Relaxed structures from a DFT study of gaseous MoO2(NH2); name: amidodioxomolybdenum

They can include metastable forms and fragments. An ion may have rearranged or come apart. Learned potentials proposed many of the starting structures.

The neutral form of MoO2(NH2) (2 H, 1 Mo, 1 N and 2 O atoms, doublet), relaxed in ωB97X-D3(BJ):
6
pbc="F F F"
Mo 0.639 -0.066 -0.635
O 1.002 -1.628 -1.142
O 1.939 0.989 -0.468
N -0.919 0.206 0.477
H -1.059 1.007 1.079
H -1.603 -0.509 0.689

The cation of MoO2(NH2) (2 H, 1 Mo, 1 N and 2 O atoms, charge +1, singlet), relaxed in ωB97X-D3(BJ):
6
pbc="F F F"
Mo 0.535 0.059 -0.847
O 0.982 -1.523 -0.967
O 1.802 0.946 -0.278
N -0.876 0.183 0.389
H -0.965 0.937 1.068
H -1.478 -0.6 0.635

The anion of MoO2(NH2) (2 H, 1 Mo, 1 N and 2 O atoms, charge -1, singlet), relaxed in ωB97X-D3(BJ):
6
pbc="F F F"
Mo 0.809 -0.046 -0.382
O 1.327 -1.504 -1.131
O 1.848 1.323 -0.366
N -0.979 0.055 0.462
H -1.358 0.87 0.921
H -1.648 -0.699 0.497
